Relaxed structures from a DFT study of the aqueous cleavage of the B-N bond of B(OH)2-NHSiH3 (a cluster model of SiBN) by HF; 3 further explicit waters

They can include metastable forms and fragments. Learned potentials proposed many of the starting structures.

The reactants' complex (1 B, 1 F, 13 H, 1 N, 5 O and 1 Si atoms, singlet), relaxed in B3LYP-D4 in a continuum of water:
22
pbc="F F F"
O 0.027 0.276 -0.514
B 0.302 -0.877 -1.239
O 1.474 -1.577 -1.129
N -0.717 -1.328 -2.138
Si -2.219 -0.538 -2.492
F 1.753 1.479 1.317
O 0.15 1.334 3.054
O -1.794 0.277 1.608
O 3.263 -0.717 0.736
H 0.753 0.625 0.039
H 2.121 -1.234 -0.464
H 1.045 1.442 2.128
H -2.917 -1.351 -3.517
H -2.011 0.836 -3.018
H -3.086 -0.425 -1.291
H -0.514 -2.188 -2.643
H -0.668 0.977 2.59
H -0.087 2.212 3.395
H -2.55 0.857 1.423
H -1.279 0.251 0.77
H 4.111 -0.449 0.349
H 2.845 0.117 1.037

The products' complex (1 B, 1 F, 13 H, 1 N, 5 O and 1 Si atoms, singlet), relaxed in B3LYP-D4 in a continuum of water:
22
pbc="F F F"
O 0.749 -1.216 -1.477
B 0.274 0.04 -2.038
O 0.837 1.104 -1.191
N -0.704 1.133 1.092
Si -2.343 0.363 0.907
F -1.19 0.109 -1.912
O 2.159 -1.705 0.758
O 0.619 0.144 -3.446
O 0.911 -0.398 2.78
H 0.42 -1.98 -1.969
H 0.778 1.964 -1.628
H -0.138 1.16 0.193
H -3.102 1.141 -0.084
H -2.114 -1.041 0.532
H -2.955 0.465 2.249
H -0.115 0.599 1.786
H 1.66 -1.508 -0.079
H 3.058 -1.379 0.602
H 0.154 0.877 -3.872
H -0.762 2.1 1.435
H 1.391 -0.912 2.078
H 0.413 -1.059 3.284

An intermediate (1 B, 1 F, 13 H, 1 N, 5 O and 1 Si atoms, singlet), relaxed in B3LYP-D4 in a continuum of water:
22
pbc="F F F"
O 1.116 0.897 0.983
B 0.461 1.397 -0.198
O -0.833 1.971 0.095
N 0.314 0.128 -1.19
Si 1.826 -0.777 -1.615
F 1.269 2.343 -0.91
O 0.537 -1.516 2.161
O -2.868 0.4 1.039
O -1.392 -1.787 0.166
H 1.184 1.58 1.666
H -1.17 2.504 -0.64
H -0.147 0.462 -2.046
H 2.236 -1.526 -0.414
H 2.844 0.203 -2.035
H 1.477 -1.694 -2.721
H -0.364 -0.544 -0.761
H 0.792 -0.647 1.764
H 1.317 -2.079 2.05
H -2.165 1.01 0.699
H -3.663 0.623 0.532
H -0.74 -1.843 0.901
H -2.033 -1.105 0.475

An intermediate (1 B, 1 F, 13 H, 1 N, 5 O and 1 Si atoms, singlet), relaxed in B3LYP-D4 in a continuum of water:
22
pbc="F F F"
O -1.567 0.036 -0.955
B -0.503 0.971 -0.866
O -0.857 2.308 -1.222
N 0.077 1.059 0.645
Si -1.205 0.987 1.922
F 1.589 -1.663 -1.397
O 0.67 0.491 -1.753
O -0.789 -2.627 -0.651
O 1.853 -1.147 1.203
H -1.312 -0.903 -0.809
H -1.391 2.324 -2.029
H 0.632 1.921 0.729
H -0.574 1.444 3.179
H -2.306 1.883 1.527
H -1.628 -0.42 2.029
H 2.752 -0.865 1.426
H 1.385 1.144 -1.834
H 1.114 -0.518 -1.595
H -0.728 -2.876 0.284
H 0.136 -2.407 -0.916
H 1.895 -1.425 0.257
H 0.756 0.284 0.824

An intermediate (1 B, 1 F, 13 H, 1 N, 5 O and 1 Si atoms, singlet), relaxed in B3LYP-D4 in a continuum of water:
22
pbc="F F F"
O -0.053 0.276 1.73
B 0.44 1.19 0.69
O -0.667 1.857 -0.069
N 1.31 0.4 -0.278
Si 2.304 -0.885 0.329
F 1.169 2.263 1.34
O -2.126 -1.291 1.071
O -0.199 -0.831 -2.285
O -2.213 0.179 -1.05
H -0.317 0.765 2.522
H 0.386 -0.392 -1.595
H 1.811 1.024 -0.915
H 1.482 -2.086 0.621
H 3.289 -1.24 -0.727
H 3.066 -0.552 1.565
H -1.613 0.96 -0.63
H -1.825 -2.198 0.906
H -2.306 -0.475 -0.271
H 0.044 -0.422 -3.13
H -1.317 -0.79 1.374
H -1.119 2.518 0.478
H -1.544 -0.27 -1.677
